Relaxed point defects in Cd2STe (R3m)

Each is one defect in a periodic cell, named by the atoms that it adds and removes. Nearby atoms may have rearranged, and its site needn't be the most stable one. Unless it was free, the lattice is the bulk crystal's, which may come from another functional.

One S vacancy (Cd24S11Te12, charge -2), loosely relaxed in r2SCAN+rVV10:
47
Lattice="-8.7333 2.5211 -7.1642 -2.1833 -8.8238 -7.1642 -10.9166 1.2605 7.1642" pbc="T T T"
Cd -10.791 -6.32 -13.194
Cd -11.174 -4.062 -11.425
Te -10.906 -3.747 -8.476
Te -15.285 -3.804 -8.332
Te -6.589 -3.818 -8.328
Te -4.066 -7.73 -8.181
Te -8.711 0.296 -8.203
Cd -4.411 -5.152 -7.259
Cd -10.807 -1.245 -7.268
Cd -8.83 -5.109 -7.215
Cd -13.027 -4.995 -7.186
Cd -6.646 -1.27 -7.246
Cd -17.481 -5.025 -7.134
S -8.846 -5.092 -4.652
S -4.479 -4.984 -4.717
S -6.541 -1.412 -4.708
S -15.274 -1.254 -4.674
S -10.888 -1.171 -4.694
S -13.093 2.542 -4.715
S -17.398 -5.066 -4.605
S -13.078 -5.016 -4.643
S -19.699 -1.276 -4.598
Cd -6.766 1.194 -4.334
Cd -10.753 1.455 -4.127
Cd -6.596 -6.277 -4.021
Cd -17.502 -2.544 -4
Cd -13.057 -2.472 -3.98
Cd -8.749 -2.543 -4.014
Cd -4.332 -2.515 -4.027
Cd -15.26 1.272 -3.982
Cd -15.266 -6.302 -3.836
Cd -10.989 -6.345 -3.796
Te -10.823 1.313 -1.256
Te -6.513 1.253 -1.344
Te -8.759 -2.527 -1.157
Te -4.333 -2.504 -1.17
Te -13.096 -2.525 -1.144
Te -15.28 1.259 -1.144
Te -11.09 -6.419 -0.91
Cd -6.531 -3.776 -0.061
Cd -13.03 0.036 -0.08
Cd -4.303 0.097 -0.128
Cd -10.915 -3.828 0.033
Cd -8.642 0.032 -0.033
S -13.043 0.029 2.465
S -8.735 -0.002 2.514
Cd -10.931 -1.303 3.3

One S vacancy (Cd24S11Te12, charge -1, atomic moments summing to 0.5 μB), relaxed in r2SCAN+rVV10:
47
Lattice="-8.7333 2.5211 -7.1642 -2.1833 -8.8238 -7.1642 -10.9166 1.2605 7.1642" pbc="T T T"
Cd -10.622 -6.137 -13.32
Cd -10.887 -3.966 -11.435
Te -10.876 -3.766 -8.51
Te -15.28 -3.795 -8.349
Te -6.551 -3.785 -8.329
Te -4.048 -7.714 -8.123
Te -8.701 0.346 -8.125
Cd -8.777 -5.074 -7.255
Cd -10.812 -1.243 -7.344
Cd -4.403 -5.131 -7.233
Cd -17.464 -5.034 -7.154
Cd -13.033 -4.957 -7.227
Cd -6.643 -1.253 -7.231
S -10.97 -1.385 -4.756
S -13.082 -5.097 -4.687
S -8.756 -5.062 -4.708
S -4.375 -5.047 -4.692
S -15.271 -1.259 -4.674
S -6.558 -1.271 -4.69
S -17.361 -5.047 -4.614
S -19.599 -1.174 -4.616
Cd -6.691 1.378 -4.273
Cd -6.538 -6.269 -4.017
Cd -13.147 -2.62 -3.966
Cd -17.469 -2.526 -3.994
Cd -8.694 -2.538 -4.011
Cd -4.407 -2.544 -4.025
Cd -15.386 1.258 -3.961
Cd -10.901 -6.298 -3.889
Cd -15.249 -6.335 -3.801
Cd -11.532 0.896 -3.843
Te -6.506 1.278 -1.346
Te -8.742 -2.516 -1.181
Te -4.352 -2.52 -1.183
Te -10.857 1.285 -1.174
Te -10.976 -6.34 -1.056
Te -13.104 -2.505 -1.139
Te -15.269 1.248 -1.134
Cd -4.291 0.07 -0.176
Cd -6.544 -3.782 -0.051
Cd -8.614 0.01 -0.058
Cd -10.91 -3.787 0.009
Cd -13.061 0.02 0.019
S -4.493 0.004 2.411
S -13.094 -0.002 2.546
S -8.765 0.034 2.481
Cd -10.923 -1.223 3.363

One Te vacancy (Cd24S12Te11, charge +2), relaxed in r2SCAN+rVV10:
47
Lattice="-8.7333 2.5211 -7.1642 -2.1833 -8.8238 -7.1642 -10.9166 1.2605 7.1642" pbc="T T T"
S -10.891 -6.286 -11.72
Cd -10.964 -3.755 -11.083
Te -15.407 -3.669 -8.354
Te -4.26 -7.465 -8.333
Te -6.573 -3.793 -8.318
Te -10.944 -3.75 -8.279
Te -8.601 0.054 -8.337
Cd -13.211 -4.977 -7.263
Cd -8.762 -5.063 -7.22
Cd -10.833 -1.208 -7.216
Cd -4.42 -4.986 -7.1
Cd -6.535 -1.329 -7.104
Cd -15.172 -1.196 -7.091
Cd -17.128 -5.26 -6.997
Cd -9.062 2.338 -6.973
S -8.766 -5.062 -4.665
S -13.121 -5.037 -4.693
S -10.897 -1.223 -4.677
S -13.058 2.52 -4.676
Cd -10.951 -6.326 -4.561
S -17.471 -5.04 -4.572
S -4.4 -5.043 -4.602
S -19.652 -1.264 -4.571
S -6.57 -1.288 -4.605
S -15.245 -1.239 -4.593
Cd -15.268 -6.365 -3.976
Cd -6.578 -6.343 -4.019
Cd -17.422 -2.495 -3.963
Cd -13.038 -2.506 -4.03
Cd -8.784 -2.526 -4.021
Cd -15.24 1.307 -4.032
Cd -4.388 -2.531 -3.945
Cd -6.552 1.209 -3.921
Cd -10.924 1.256 -3.885
Te -8.704 -2.698 -1.191
Te -13.138 -2.583 -1.196
Te -15.363 1.271 -1.198
Te -4.307 -2.481 -1.141
Te -6.545 1.214 -1.117
Te -10.918 1.263 -1.091
Cd -8.742 -0.141 -0.104
Cd -13.149 -0.018 -0.086
Cd -4.283 0.052 -0.049
Cd -10.945 -3.38 0.168
S -13.137 -0.016 2.463
S -8.742 -0.025 2.465
Cd -10.968 -1.213 3.184

One Cd vacancy (Cd23S12Te12, charge -2), loosely relaxed in r2SCAN+rVV10:
47
Lattice="-8.7333 2.5211 -7.1642 -2.1833 -8.8238 -7.1642 -10.9166 1.2605 7.1642" pbc="T T T"
S -10.911 -6.302 -11.978
Cd -10.912 -3.9 -11.178
Te -15.297 -3.81 -8.312
Te -6.523 -3.769 -8.285
Te -10.914 -3.72 -8.319
Te -4.016 -7.781 -8.199
Te -8.744 0.407 -8.202
Cd -4.376 -5.233 -7.273
Cd -6.72 -1.18 -7.273
Cd -10.783 -1.146 -7.261
Cd -8.752 -5.052 -7.208
Cd -17.588 -4.984 -7.227
Cd -13.079 -5.03 -7.151
S -4.35 -5.056 -4.698
S -17.466 -5.05 -4.658
S -8.719 -5.036 -4.657
S -19.653 -1.264 -4.656
S -15.285 -1.263 -4.654
S -10.909 -1.24 -4.688
S -6.553 -1.243 -4.698
S -13.077 2.516 -4.687
S -13.092 -5.045 -4.627
Cd -6.524 -6.311 -3.99
Cd -17.494 -2.542 -3.952
Cd -13.079 -2.523 -3.964
Cd -8.726 -2.497 -3.989
Cd -4.376 -2.529 -4.002
Cd -15.275 1.279 -3.965
Cd -10.81 1.32 -4.017
Cd -6.646 1.319 -4.019
Cd -15.328 -6.292 -3.782
Cd -10.881 -6.283 -3.784
Te -4.383 -2.524 -1.16
Te -6.492 1.233 -1.16
Te -10.894 1.271 -1.152
Te -13.104 -2.522 -1.134
Te -8.771 -2.521 -1.147
Te -15.289 1.254 -1.136
Te -11.181 -6.46 -1.025
Cd -10.929 -3.923 -0.058
Cd -4.201 0.066 -0.095
Cd -6.569 -3.79 -0.033
Cd -13.099 0.001 0.006
Cd -8.707 0.01 0.01
S -13.097 -0.001 2.53
S -8.732 0.006 2.535
Cd -10.928 -1.309 3.377

One interstitial S atom (Cd24S13Te12, charge -2), relaxed in r2SCAN+rVV10:
49
Lattice="-8.7333 2.5211 -7.1642 -2.1833 -8.8238 -7.1642 -10.9166 1.2605 7.1642" pbc="T T T"
S -10.957 -6.355 -11.763
Cd -10.586 -3.891 -11.078
Te -6.496 -3.743 -8.489
Te -15.244 -3.777 -8.375
Te -4.383 -7.516 -8.331
Te -8.713 -0.031 -8.336
Te -8.708 -7.385 -8.234
Te -10.744 -3.875 -8.23
Cd -17.46 -5.031 -7.269
Cd -13.052 -5.037 -7.244
Cd -10.917 -1.315 -7.226
Cd -6.539 -1.295 -7.088
Cd -8.843 2.465 -7.111
Cd -4.426 -5.007 -7.048
Cd -8.564 -4.952 -6.804
S -6.669 -3.911 -5.084
S -19.469 -1.309 -4.759
S -15.095 -1.173 -4.772
S -13.332 -5.067 -4.715
S -17.41 -4.905 -4.74
S -10.839 -1.317 -4.683
S -13.088 2.574 -4.685
S -3.883 -5.215 -4.605
S -6.457 -0.83 -4.622
S -9.344 -5.405 -4.423
Cd -4.544 -2.662 -4.095
Cd -17.23 -2.409 -4.064
Cd -15.442 -6.39 -3.991
Cd -6.681 -6.19 -4.032
Cd -8.655 -2.745 -4.039
Cd -13.016 -2.562 -4.013
Cd -10.961 1.204 -3.987
Cd -15.263 1.321 -4.015
Cd -11.417 -6.604 -3.938
Cd -6.469 1.526 -3.917
Te -13.124 -2.568 -1.197
Te -8.703 -2.503 -1.219
Te -4.298 -2.495 -1.247
Te -10.933 1.234 -1.162
Te -15.294 1.253 -1.198
Te -11.023 -6.384 -1.103
Cd -10.901 -3.802 -0.125
Cd -6.487 -3.752 -0.137
Cd -8.682 0.023 -0.079
Cd -4.395 0.007 -0.065
Cd -13.132 -0.049 -0.048
S -8.85 -0.211 2.449
S -13.173 -0.064 2.479
Cd -11.047 -1.39 3.165

One interstitial S atom (Cd24S13Te12, charge -1, atomic moments summing to 0.7 μB), relaxed in r2SCAN+rVV10:
49
Lattice="-8.7333 2.5211 -7.1642 -2.1833 -8.8238 -7.1642 -10.9166 1.2605 7.1642" pbc="T T T"
S -10.911 -6.313 -11.786
Cd -10.674 -3.82 -11.1
Te -6.513 -3.786 -8.469
Te -4.358 -7.543 -8.333
Te -8.698 -7.425 -8.256
Te -15.238 -3.791 -8.332
Te -10.759 -3.844 -8.253
Te -8.698 -0.019 -8.331
Cd -17.461 -5.054 -7.26
Cd -13.029 -5.041 -7.238
Cd -10.909 -1.287 -7.236
Cd -4.383 -5.022 -7.13
Cd -6.535 -1.324 -7.144
Cd -8.782 2.482 -7.141
Cd -8.639 -5.008 -6.847
S -6.913 -4.061 -5.065
S -15.123 -1.193 -4.768
S -13.296 -5.047 -4.713
S -17.428 -4.932 -4.735
S -19.498 -1.299 -4.738
S -10.858 -1.276 -4.696
S -13.079 2.534 -4.694
S -4.003 -5.115 -4.64
S -6.442 -0.962 -4.645
S -9.308 -5.354 -4.343
Cd -4.468 -2.602 -4.087
Cd -17.262 -2.428 -4.051
Cd -15.418 -6.357 -3.993
Cd -6.655 -6.318 -3.957
Cd -8.725 -2.617 -3.976
Cd -13.027 -2.536 -4.01
Cd -10.91 1.241 -3.992
Cd -15.256 1.286 -4.004
Cd -11.434 -6.611 -3.942
Cd -6.467 1.442 -3.942
Te -13.094 -2.537 -1.2
Te -8.702 -2.497 -1.181
Te -4.305 -2.498 -1.244
Te -15.284 1.24 -1.194
Te -10.913 1.245 -1.174
Te -10.972 -6.35 -1.141
Cd -10.901 -3.791 -0.098
Cd -6.487 -3.757 -0.131
Cd -8.684 0.033 -0.07
Cd -4.375 0 -0.072
Cd -13.105 -0.021 -0.047
S -8.819 -0.183 2.456
S -13.125 -0.029 2.477
Cd -11.015 -1.369 3.172

One interstitial Te atom (Cd24S12Te13, charge -2), relaxed in r2SCAN+rVV10:
49
Lattice="-8.7333 2.5211 -7.1642 -2.1833 -8.8238 -7.1642 -10.9166 1.2605 7.1642" pbc="T T T"
S -11.077 -6.459 -11.747
Cd -11.717 -4.15 -10.861
Te -15.387 -3.862 -8.273
Te -8.664 0.126 -8.266
Te -4.411 -7.44 -8.184
Te -6.397 -3.847 -8.176
Te -10.976 -3.841 -8.144
Cd -10.889 -1.202 -7.311
Cd -2.21 -8.717 -7.105
Cd -17.616 -5.043 -7.134
Cd -8.684 -5.006 -7.117
Cd -13.21 -5.057 -7.026
Cd -4.136 -4.976 -6.838
S -14.906 -1.485 -4.775
S -10.705 -1.26 -4.767
S -6.364 -1.27 -4.681
S -18.034 -0.392 -4.684
S -13.399 2.193 -4.67
S -17.625 -4.969 -4.595
S -8.882 -4.948 -4.593
S -5.092 -5.385 -4.495
S -13.186 -4.978 -4.527
Cd -4.139 -2.702 -4.082
Cd -15.761 0.905 -4.1
Cd -12.776 -2.493 -3.968
Cd -8.532 -2.456 -3.964
Cd -11.125 1.149 -3.992
Cd -7.104 -6.724 -3.929
Cd -15.419 -6.081 -3.852
Cd -6.628 1.201 -3.922
Cd -17.127 -2.551 -3.845
Cd -11.017 -6.054 -3.737
Te -4.359 -2.504 -1.254
Te -15.324 1.322 -1.274
Te -12.999 -2.464 -1.212
Te -8.674 -2.409 -1.189
Te -10.945 1.312 -1.173
Te -6.55 1.305 -1.117
Te -10.966 -5.998 -0.889
Cd -6.542 -3.807 -0.099
Cd -17.422 -0.004 -0.054
Cd -4.387 -0.03 0.002
Cd -13.168 0.056 -0.041
Cd -8.769 0.095 0.045
Cd -10.8 -3.47 0.393
Te -12.73 -3.097 2.527
S -13.12 0.395 2.467
S -8.726 0.406 2.546
Cd -10.896 -0.914 3.231

One interstitial Te atom (Cd24S12Te13, charge -1, atomic moments summing to 0.6 μB), loosely relaxed in r2SCAN+rVV10:
49
Lattice="-8.7333 2.5211 -7.1642 -2.1833 -8.8238 -7.1642 -10.9166 1.2605 7.1642" pbc="T T T"
Cd -10.97 -6.278 -14.269
S -11.02 -6.523 -11.75
Cd -11.565 -4.22 -10.874
Te -8.705 0.041 -8.269
Te -4.393 -7.486 -8.21
Te -15.37 -3.773 -8.24
Te -6.531 -3.801 -8.212
Te -11.035 -3.862 -8.137
Cd -10.947 -1.242 -7.28
Cd -17.562 -5.005 -7.104
Cd -8.761 -5.041 -7.141
Cd -13.254 -5.073 -7.024
Cd -4.314 -4.996 -6.977
S -15.094 -1.25 -4.703
S -10.809 -1.287 -4.74
S -6.357 -1.278 -4.656
S -17.569 -4.977 -4.577
S -8.847 -4.939 -4.618
S -13.196 2.4 -4.619
S -4.866 -5.215 -4.517
S -13.17 -4.956 -4.524
Cd -4.11 -2.661 -3.991
Cd -12.969 -2.434 -3.999
Cd -8.57 -2.424 -4.029
Cd -15.414 1.191 -3.968
Cd -6.938 -6.489 -3.891
Cd -15.375 -6.116 -3.866
Cd -11.049 1.121 -3.928
Cd -6.561 1.181 -3.906
Cd -10.98 -6.099 -3.836
Cd -17.226 -2.535 -3.841
Te -8.755 -2.422 -1.261
Te -4.406 -2.503 -1.18
Te -13.164 -2.445 -1.227
Te -15.286 1.325 -1.145
Te -10.94 1.285 -1.113
Te -6.547 1.271 -1.102
Te -10.984 -6.178 -1.008
Cd -6.648 -3.725 -0.048
Cd -17.429 0.014 -0.012
Cd -13.127 0.022 0.036
Cd -8.753 0.026 0.034
Cd -4.368 -0.015 0.022
Cd -10.943 -3.618 0.054
S -9.668 -3.124 2.283
S -13.061 0.315 2.541
S -8.617 0.288 2.543
Te -12.545 -3.195 2.553
Cd -10.802 -0.876 3.271

Te in place of one Cd atom (Cd23S12Te13, charge +1, atomic moments summing to 0.6 μB), loosely relaxed in r2SCAN+rVV10:
48
Lattice="-8.7333 2.5211 -7.1642 -2.1833 -8.8238 -7.1642 -10.9166 1.2605 7.1642" pbc="T T T"
S -10.946 -6.317 -11.662
Cd -10.946 -3.861 -11.083
Te -4.552 -7.519 -8.397
Te -8.79 -0.193 -8.405
Te -15.261 -3.778 -8.296
Te -6.515 -3.766 -8.314
Te -10.884 -3.686 -8.261
Cd -13.058 -5.006 -7.178
Cd -8.724 -5.034 -7.225
Cd -15.302 -1.266 -7.153
Cd -17.393 -5.092 -7.118
Cd -4.356 -5.014 -7.1
Cd -6.522 -1.272 -7.101
Cd -11.033 -1.228 -7.006
S -8.704 -5.025 -4.701
S -4.371 -5.059 -4.597
S -17.517 -5.04 -4.625
S -13.115 -5.038 -4.635
S -19.673 -1.307 -4.628
S -15.284 -1.262 -4.63
S -6.566 -1.256 -4.598
S -10.925 -1.245 -4.526
S -13.094 2.505 -4.526
Cd -10.905 -6.295 -4.173
Cd -15.314 -6.299 -4.097
Cd -6.573 -6.3 -3.955
Cd -17.465 -2.52 -3.979
Cd -13.117 -2.525 -3.952
Cd -8.74 -2.542 -3.954
Cd -4.395 -2.539 -3.963
Cd -15.297 1.244 -3.953
Cd -6.634 1.275 -3.921
Cd -10.873 1.287 -3.841
Te -10.605 -6.128 -1.344
Te -13.115 -2.535 -1.131
Te -8.729 -2.507 -1.131
Te -4.381 -2.521 -1.136
Te -6.462 1.243 -1.097
Te -15.311 1.258 -1.132
Te -10.921 1.263 -1.033
Cd -10.933 -3.704 0.043
Cd -13.13 -0.011 0.013
Cd -8.691 0.014 -0.014
Cd -4.403 -0.101 0.157
S -13.124 -0.013 2.544
S -8.739 -0.015 2.528
Cd -10.931 -1.289 3.059
Te -10.811 1.31 6.481

Cd in place of one S atom (Cd25S11Te12, charge +2), relaxed in r2SCAN+rVV10:
48
Lattice="-8.7333 2.5211 -7.1642 -2.1833 -8.8238 -7.1642 -10.9166 1.2605 7.1642" pbc="T T T"
Cd -10.965 -6.335 -13.539
Cd -10.889 -3.062 -11.158
Cd -10.98 -6.329 -10.649
Te -10.93 -3.935 -8.48
Te -15.293 -3.744 -8.365
Te -6.547 -3.783 -8.346
Te -4.193 -7.671 -8.142
Te -8.73 0.206 -8.15
Cd -10.874 -1.331 -7.393
Cd -13.202 -5.06 -7.192
Cd -17.479 -4.984 -7.228
Cd -8.687 -5.026 -7.162
S -4.443 -4.969 -4.761
S -10.969 -1.451 -4.825
S -6.541 -1.349 -4.768
S -13.034 -5.109 -4.687
S -8.769 -5.062 -4.652
S -17.236 -5.033 -4.678
S -15.274 -1.259 -4.67
S -19.525 -1.087 -4.675
Cd -11.625 0.851 -4.134
Cd -6.57 -6.301 -4
Cd -13.175 -2.637 -3.981
Cd -17.439 -2.513 -3.971
Cd -8.738 -2.549 -3.987
Cd -4.326 -2.484 -4.037
Cd -5.91 0.928 -3.997
Cd -15.431 1.247 -3.985
Cd -15.117 -6.362 -3.821
Cd -10.911 -6.315 -3.787
Te -10.835 1.313 -1.422
Te -6.678 1.315 -1.319
Te -13.032 -2.497 -1.182
Te -8.702 -2.548 -1.19
Te -4.347 -2.515 -1.226
Te -15.226 1.306 -1.186
Te -11.115 -6.422 -0.927
Cd -17.448 0.032 -0.157
Cd -4.41 0.056 -0.213
Cd -15.247 -3.789 -0.149
Cd -10.872 -3.827 -0.065
Cd -13.043 0.032 -0.095
Cd -6.51 -3.765 -0.022
Cd -8.803 -0.063 -0.039
S -4.565 0.045 2.349
S -13.06 0.021 2.456
S -8.766 0.082 2.469
Cd -10.894 -1.104 3.341

Cd in place of one S atom (Cd25S11Te12, charge -2), relaxed in r2SCAN+rVV10:
48
Lattice="-8.7333 2.5211 -7.1642 -2.1833 -8.8238 -7.1642 -10.9166 1.2605 7.1642" pbc="T T T"
Cd -10.385 -5.985 -13.515
Cd -10.865 -3.719 -11.742
Cd -11.083 -6.407 -10.842
Te -10.913 -3.808 -8.563
Te -15.198 -3.776 -8.33
Te -6.583 -3.801 -8.332
Te -4.098 -7.738 -8.072
Te -8.75 0.33 -8.071
Cd -8.814 -5.088 -7.259
Cd -10.84 -1.321 -7.259
Cd -4.456 -5.151 -7.209
Cd -13.002 -5.073 -7.199
Cd -17.37 -5.028 -7.163
Cd -15.3 -1.268 -7.155
Cd -6.694 -1.281 -7.218
S -8.74 -5.049 -4.719
S -4.464 -4.999 -4.674
S -11.021 -1.427 -4.696
S -6.566 -1.367 -4.68
S -13.079 -5.09 -4.646
S -17.217 -5.018 -4.623
S -15.269 -1.255 -4.619
S -19.502 -1.053 -4.618
Cd -6.468 1.271 -4.587
Cd -10.886 -6.287 -3.973
Cd -6.571 -6.332 -3.999
Cd -17.456 -2.515 -3.987
Cd -8.77 -2.531 -4
Cd -13.149 -2.614 -3.912
Cd -4.479 -2.581 -3.879
Cd -11.184 1.093 -3.917
Cd -15.38 1.259 -3.911
Cd -15.196 -6.341 -3.735
Te -6.568 1.276 -1.4
Te -10.806 -6.246 -1.163
Te -8.694 -2.453 -1.165
Te -13.142 -2.546 -1.073
Te -4.36 -2.513 -1.063
Te -15.325 1.234 -1.072
Te -11.118 1.144 -0.926
Cd -4.385 0.099 -0.083
Cd -10.859 -3.715 0.008
Cd -8.708 0.098 -0.035
Cd -13.262 -0.095 0.252
S -8.758 0.039 2.519
S -4.551 -0.012 2.478
S -13.171 -0.04 2.747
Cd -10.904 -1.16 3.428

Cd in place of one S atom (Cd25S11Te12, charge -1, atomic moments summing to 0.5 μB), relaxed in r2SCAN+rVV10:
48
Lattice="-8.7333 2.5211 -7.1642 -2.1833 -8.8238 -7.1642 -10.9166 1.2605 7.1642" pbc="T T T"
Cd -10.543 -6.126 -13.472
Cd -10.963 -3.706 -11.621
Cd -11.027 -6.361 -10.718
Te -10.899 -3.784 -8.499
Te -15.225 -3.783 -8.327
Te -6.599 -3.814 -8.345
Te -4.087 -7.718 -8.085
Te -8.725 0.304 -8.11
Cd -10.833 -1.269 -7.26
Cd -8.804 -5.086 -7.196
Cd -4.444 -5.12 -7.236
Cd -13.018 -4.999 -7.161
Cd -6.653 -1.293 -7.24
Cd -17.39 -5.032 -7.147
S -8.774 -5.07 -4.659
S -4.482 -4.963 -4.698
S -10.991 -1.382 -4.695
S -6.541 -1.403 -4.702
S -17.288 -5.058 -4.61
S -13.078 -5.075 -4.625
S -15.293 -1.267 -4.642
S -19.582 -1.119 -4.614
Cd -6.5 1.19 -4.5
Cd -6.57 -6.307 -3.991
Cd -17.485 -2.539 -3.996
Cd -8.747 -2.541 -3.993
Cd -11.259 1.074 -3.952
Cd -10.919 -6.306 -3.881
Cd -13.154 -2.583 -3.932
Cd -4.39 -2.532 -3.934
Cd -15.369 1.241 -3.934
Cd -15.209 -6.334 -3.76
Te -6.557 1.286 -1.366
Te -8.71 -2.469 -1.164
Te -13.122 -2.529 -1.103
Te -4.351 -2.509 -1.11
Te -15.3 1.249 -1.106
Te -10.964 1.236 -1.053
Te -10.897 -6.295 -1.037
Cd -4.344 0.084 -0.108
Cd -6.556 -3.782 -0.016
Cd -10.873 -3.726 0.014
Cd -8.655 0.053 -0.004
Cd -13.171 -0.039 0.107
S -8.753 0.032 2.533
S -4.523 0.001 2.459
S -13.103 0 2.621
Cd -10.91 -1.194 3.383

Cd in place of one Te atom (Cd25S12Te11, charge +4), relaxed in r2SCAN+rVV10:
48
Lattice="-8.7333 2.5211 -7.1642 -2.1833 -8.8238 -7.1642 -10.9166 1.2605 7.1642" pbc="T T T"
S -10.881 -6.271 -11.678
Cd -10.996 -3.739 -11.103
Te -6.547 -3.77 -8.351
Te -15.423 -3.619 -8.373
Te -10.893 -3.724 -8.295
Te -8.791 -0.028 -8.265
Cd -13.207 -4.834 -7.252
Cd -8.722 -5.002 -7.195
Cd -4.434 -4.95 -7.055
Cd -6.527 -1.369 -7.078
Cd -15.133 -1.16 -7.096
Cd -17.04 -5.221 -6.953
Cd -11.171 -1.348 -7.001
Cd -9.115 2.362 -6.904
Cd -10.962 -6.189 -4.654
S -13.142 -4.96 -4.693
S -8.757 -5.008 -4.656
S -13.001 2.581 -4.679
S -17.479 -5.016 -4.561
S -4.416 -5.014 -4.573
S -19.672 -1.281 -4.595
S -15.248 -1.23 -4.601
S -6.584 -1.23 -4.6
S -10.903 -1.188 -4.548
Cd -15.081 1.265 -4.162
Cd -15.268 -6.272 -3.957
Cd -6.593 -6.293 -4.025
Cd -17.431 -2.478 -3.989
Cd -13.057 -2.474 -3.957
Cd -8.761 -2.497 -3.994
Cd -4.457 -2.526 -3.942
Cd -6.541 1.245 -3.876
Cd -10.909 1.307 -3.847
Cd -17.47 2.433 -2.165
Te -15.095 -6.138 -1.167
Te -8.691 -2.706 -1.168
Te -15.197 1.229 -1.176
Te -13.16 -2.528 -1.147
Te -4.303 -2.382 -1.143
Te -6.49 1.273 -1.074
Te -10.889 1.391 -1.048
Cd -8.715 -0.115 -0.283
Cd -4.199 0.142 -0.047
Cd -10.95 -3.403 0.135
Cd -12.865 -0.093 0.078
S -8.761 0.047 2.488
S -13.205 0.056 2.544
Cd -11.182 -1.326 3.161

Cd in place of one Te atom (Cd25S12Te11, charge -2), relaxed in r2SCAN+rVV10:
48
Lattice="-8.7333 2.5211 -7.1642 -2.1833 -8.8238 -7.1642 -10.9166 1.2605 7.1642" pbc="T T T"
S -10.897 -6.291 -11.59
Cd -10.931 -3.735 -11.069
Te -15.74 -3.902 -8.338
Te -6.589 -3.808 -8.346
Te -11.065 -3.628 -8.253
Te -3.935 -7.678 -8.141
Te -8.613 0.425 -8.134
Cd -8.875 -5.118 -7.451
Cd -13.38 -4.936 -7.318
Cd -10.771 -1.054 -7.207
Cd -18.09 -5.247 -6.902
Cd -20.92 -4.512 -6.791
S -8.644 -4.987 -4.938
S -13.167 -4.998 -4.803
S -4.384 -5.039 -4.68
S -15.277 -1.258 -4.744
S -6.551 -1.28 -4.68
S -10.901 -1.246 -4.667
S -13.079 2.526 -4.668
S -19.639 -1.164 -4.453
S -17.379 -5.087 -4.444
Cd -10.906 -6.282 -4.214
Cd -6.605 -6.27 -4.001
Cd -8.731 -2.582 -3.997
Cd -17.439 -2.506 -3.998
Cd -13.106 -2.531 -3.999
Cd -4.364 -2.524 -3.986
Cd -15.294 1.258 -4.003
Cd -10.932 1.251 -3.95
Cd -6.523 1.218 -3.897
Cd -15.19 -6.3 -3.796
Cd -10.507 -6.074 -1.642
Te -9.058 -2.846 -1.165
Te -13.115 -2.471 -1.16
Te -15.247 1.228 -1.165
Te -4.414 -2.545 -1.141
Te -6.488 1.06 -1.082
Te -10.861 1.292 -1.125
Cd -6.666 -3.855 -0.131
Cd -15.315 -3.834 -0.088
Cd -8.777 -0.287 -0.139
Cd -17.518 -0.009 -0.089
Cd -13.062 0.026 0.038
Cd -4.114 0.025 -0.043
Cd -11.392 -4.21 0.247
S -8.728 -0.071 2.373
S -13.076 0.009 2.572
Cd -10.861 -1.184 3.374

Cd in place of one Te atom (Cd25S12Te11, charge +1, atomic moments summing to 0.5 μB), relaxed in r2SCAN+rVV10:
48
Lattice="-8.7333 2.5211 -7.1642 -2.1833 -8.8238 -7.1642 -10.9166 1.2605 7.1642" pbc="T T T"
S -10.878 -6.267 -11.723
Cd -10.99 -3.768 -11.02
Te -15.527 -3.72 -8.367
Te -4.109 -7.614 -8.25
Te -6.624 -3.813 -8.289
Te -11.032 -3.638 -8.227
Te -8.649 0.344 -8.244
Cd -8.895 -5.14 -7.379
Cd -13.279 -4.983 -7.271
Cd -4.441 -5.082 -7.197
Cd -6.686 -1.291 -7.19
Cd -10.806 -1.066 -7.171
Cd -15.238 -1.22 -7.108
Cd -17.341 -5.232 -6.95
Cd -21.348 -4.666 -7.022
S -8.731 -5.048 -4.824
S -4.401 -5.054 -4.657
S -13.146 -5.044 -4.727
S -6.589 -1.285 -4.653
S -15.252 -1.249 -4.6
S -10.901 -1.242 -4.644
S -13.078 2.517 -4.648
S -17.479 -5.051 -4.5
S -19.675 -1.246 -4.472
Cd -10.917 -6.343 -4.264
Cd -6.6 -6.308 -4.076
Cd -13.059 -2.556 -3.985
Cd -8.76 -2.576 -4.044
Cd -4.401 -2.535 -4.008
Cd -15.292 1.307 -3.992
Cd -10.906 1.264 -3.952
Cd -15.257 -6.333 -3.901
Cd -17.433 -2.485 -3.92
Cd -6.587 1.197 -3.878
Cd -10.569 -6.132 -1.502
Te -8.857 -2.826 -1.182
Te -4.363 -2.518 -1.171
Te -15.363 1.234 -1.153
Te -13.117 -2.576 -1.146
Te -6.529 1.08 -1.08
Te -10.896 1.277 -1.136
Cd -8.806 -0.241 -0.133
Cd -13.101 -0.002 -0.043
Cd -4.196 0.002 -0.013
Cd -11.073 -3.815 0.222
S -8.759 -0.075 2.411
S -13.131 -0.005 2.498
Cd -10.946 -1.209 3.267
